Relaxed surfaces of Gd2CuAuPb2 (P3m1)

Miller indices refer to the conventional cell with roughly a = 4.7 Å, c = 7.5 Å. A slab's termination, or an adsorbate's site, needn't be the most stable one. Unless it was free, the lattice is the bulk crystal's, which may come from another functional.

A (10-12) slab (4 Au, 4 Cu, 8 Gd and 8 Pb atoms, net moment 0.1 μB), relaxed in RPBE with the first 12 atoms held:
24
Lattice="4.7964 0 0 0 11.3356 0 0 0 25.2841" pbc="T T F"
Cu 0 8.175 10.515
Pb 2.398 3.084 11.145
Au 0 1.441 11.412
Gd 0 5.238 11.422
Gd 2.398 10.885 11.409
Pb 2.398 7.61 11.944
Cu 2.398 5.126 13.341
Pb 0 0.035 13.97
Gd 2.398 2.189 14.247
Gd 0 7.836 14.235
Au 2.398 9.727 14.237
Pb 0 4.562 14.769
Pb 0 6.271 8.035
Cu 2.398 0.688 8.571
Gd 0 2.758 8.679
Gd 2.398 8.307 8.666
Au 2.398 5.005 9.01
Pb 0 10.715 8.986
Cu 0 2.215 16.223
Gd 2.398 4.837 16.932
Au 0 6.795 16.976
Pb 2.398 8.435 17.088
Gd 0 10.673 17.074
Pb 2.398 1.604 17.622

A (10-12) slab (4 Au, 4 Cu, 8 Gd and 8 Pb atoms, net moment 0.1 μB), relaxed in RPBE with the first 14 atoms held:
24
Lattice="4.7964 0 0 0 11.3356 0 0 0 25.2841" pbc="T T F"
Pb 0 6.271 6.785
Cu 2.398 0.688 7.321
Gd 0 2.758 7.429
Gd 2.398 8.307 7.416
Pb 0 10.715 7.736
Au 2.398 5.005 7.76
Cu 0 8.175 9.265
Pb 2.398 3.084 9.895
Au 0 1.441 10.162
Gd 0 5.238 10.172
Gd 2.398 10.885 10.159
Pb 2.398 7.61 10.694
Cu 2.398 5.126 12.091
Pb 0 0.035 12.72
Gd 2.398 2.179 13.041
Gd 0 7.904 12.959
Au 2.398 9.735 13.195
Pb 0 4.589 13.43
Cu 0 2.281 14.99
Gd 2.398 4.849 15.621
Au 0 6.802 15.682
Gd 0 10.702 15.817
Pb 2.398 8.422 15.961
Pb 2.398 1.638 16.391

A (10-12) slab with C added as an adsorbate (8 Au, 1 C, 8 Cu, 16 Gd and 16 Pb atoms, net moment 0.6 μB), relaxed in RPBE with the first 34 atoms held:
49
Lattice="9.5927 0 0 0 11.3356 0 0 0 25.2841" pbc="T T F"
Pb 2.398 1.604 6.412
Pb 7.195 1.604 6.412
Pb 2.398 8.435 6.946
Pb 7.195 8.435 6.946
Gd 0 10.673 6.961
Gd 4.796 10.673 6.961
Gd 2.398 4.837 7.103
Gd 7.195 4.837 7.103
Au 0 6.795 7.058
Au 4.796 6.795 7.058
Cu 0 2.215 7.811
Cu 4.796 2.215 7.811
Pb 0 4.562 9.265
Pb 4.796 4.562 9.265
Gd 2.398 2.189 9.787
Gd 7.195 2.189 9.787
Gd 0 7.836 9.8
Gd 4.796 7.836 9.8
Au 2.398 9.727 9.797
Au 7.195 9.727 9.797
Pb 0 0.035 10.064
Pb 4.796 0.035 10.064
Cu 2.398 5.126 10.694
Cu 7.195 5.126 10.694
Pb 2.398 7.61 12.091
Pb 7.195 7.61 12.091
Au 0 1.441 12.623
Au 4.796 1.441 12.623
Gd 0 5.238 12.612
Gd 4.796 5.238 12.612
Gd 2.398 10.885 12.625
Gd 7.195 10.885 12.625
Pb 2.398 3.084 12.889
Pb 7.195 3.084 12.889
Cu 4.81 8.156 13.54
Cu 9.579 8.156 13.54
Au 7.195 5.019 14.976
Pb 0.052 10.652 15.039
Pb 4.745 10.652 15.039
Gd 2.398 8.215 15.348
Gd 0.075 2.698 15.428
Gd 4.721 2.698 15.428
Au 2.398 4.901 15.398
Gd 7.195 8.302 15.387
Cu 2.398 0.678 15.466
C 2.398 2.642 15.479
Cu 7.195 0.267 15.567
Pb 4.82 6.272 15.975
Pb 9.57 6.272 15.975

A (10-12) slab with C added as an adsorbate (8 Au, 1 C, 8 Cu, 16 Gd and 16 Pb atoms, net moment 0.3 μB), relaxed in RPBE with the first 28 atoms held:
49
Lattice="9.5927 0 0 0 11.3356 0 0 0 25.2841" pbc="T T F"
Pb 0 6.271 6.785
Pb 4.796 6.271 6.785
Cu 2.398 0.688 7.321
Cu 7.195 0.688 7.321
Gd 0 2.758 7.429
Gd 4.796 2.758 7.429
Gd 2.398 8.307 7.416
Gd 7.195 8.307 7.416
Pb 0 10.715 7.736
Pb 4.796 10.715 7.736
Au 2.398 5.005 7.76
Au 7.195 5.005 7.76
Cu 0 8.175 9.265
Cu 4.796 8.175 9.265
Pb 2.398 3.084 9.895
Pb 7.195 3.084 9.895
Au 0 1.441 10.162
Au 4.796 1.441 10.162
Gd 0 5.238 10.172
Gd 4.796 5.238 10.172
Gd 2.398 10.885 10.159
Gd 7.195 10.885 10.159
Pb 2.398 7.61 10.694
Pb 7.195 7.61 10.694
Cu 2.398 5.126 12.091
Cu 7.195 5.126 12.091
Pb 0 0.035 12.72
Pb 4.796 0.035 12.72
Gd 4.792 7.885 12.921
Gd 7.301 2.194 12.951
Gd 0.011 7.979 13.004
Gd 2.359 2.191 13.152
Au 7.164 9.741 13.247
Au 2.42 9.794 13.324
Pb 0.003 4.682 13.376
Pb 4.784 4.583 13.457
Cu 5.095 2.156 14.826
Cu 9.501 2.659 15.175
C 1.906 2.259 15.453
Gd 7.166 4.754 15.603
Gd 2.418 4.602 15.748
Au 0.029 6.632 15.67
Au 4.852 6.859 15.662
Gd 1.06 0.074 15.839
Gd 4.899 10.437 15.788
Pb 2.357 8.326 16.041
Pb 7.398 8.418 15.974
Pb 7.338 1.331 16.317
Pb 3.563 1.937 17.238

A (10-12) slab (8 Au, 8 Cu, 16 Gd and 16 Pb atoms, net moment 0.1 μB), relaxed in RPBE with the first 28 atoms held:
48
Lattice="9.5927 0 0 0 11.3356 0 0 0 25.2841" pbc="T T F"
Pb 0 6.271 6.785
Pb 4.796 6.271 6.785
Cu 2.398 0.688 7.321
Cu 7.195 0.688 7.321
Gd 0 2.758 7.429
Gd 4.796 2.758 7.429
Gd 2.398 8.307 7.416
Gd 7.195 8.307 7.416
Pb 0 10.715 7.736
Pb 4.796 10.715 7.736
Au 2.398 5.005 7.76
Au 7.195 5.005 7.76
Cu 0 8.175 9.265
Cu 4.796 8.175 9.265
Pb 2.398 3.084 9.895
Pb 7.195 3.084 9.895
Au 0 1.441 10.162
Au 4.796 1.441 10.162
Gd 0 5.238 10.172
Gd 4.796 5.238 10.172
Gd 2.398 10.885 10.159
Gd 7.195 10.885 10.159
Pb 2.398 7.61 10.694
Pb 7.195 7.61 10.694
Cu 2.398 5.126 12.091
Cu 7.195 5.126 12.091
Pb 0 0.035 12.72
Pb 4.796 0.035 12.72
Gd 2.398 2.179 13.035
Gd 7.194 2.18 13.032
Gd 0 7.906 12.956
Gd 4.796 7.906 12.956
Au 2.398 9.736 13.203
Au 7.195 9.736 13.199
Pb -0.001 4.589 13.429
Pb 4.796 4.589 13.429
Cu 4.795 2.281 14.988
Cu 9.59 2.281 14.988
Gd 2.397 4.842 15.62
Gd 7.194 4.838 15.62
Au 4.798 6.8 15.677
Au 9.588 6.801 15.679
Gd 0.008 10.701 15.814
Gd 4.784 10.702 15.815
Pb 2.397 8.416 15.964
Pb 7.192 8.425 15.962
Pb 2.396 1.644 16.397
Pb 7.193 1.629 16.388
